Relaxed point defects in LaNiIn4 (Cmcm)

Each is one defect in a periodic cell, named by the atoms that it adds and removes. Nearby atoms may have rearranged, and its site needn't be the most stable one. Unless it was free, the lattice is the bulk crystal's, which may come from another functional.

One interstitial H atom (HIn16La4Ni4), relaxed in r2SCAN with the lattice free:
25
Lattice="0 0 -14.6012 -4.494 -0.001 -21.9018 -11.233 8.4599 -43.8035" pbc="T T T"
In -13.488 7.187 -67.535
In -11.235 5.256 -61.703
In -13.498 7.159 -60.234
In -11.235 5.256 -58.765
In -11.246 8.457 -58.42
In -11.256 5.256 -54.402
In -11.256 5.256 -51.465
La -8.999 6.493 -49.286
In -11.246 8.457 -47.447
Ni -9 4.664 -45.633
Ni -6.752 3.826 -41.984
La -8.999 6.493 -41.979
La -6.77 1.97 -38.332
Ni -8.996 4.602 -38.332
Ni -6.752 3.826 -34.681
La -6.732 1.983 -31.032
H -4.501 3.062 -31.032
In -4.504 3.241 -28.737
In -4.507 3.208 -25.858
In -4.507 3.208 -21.604
In -2.258 1.289 -20.074
In -4.504 3.241 -18.725
In -2.258 1.289 -12.787
In -0.012 0.002 -10.951
In -0.012 0.002 -7.309
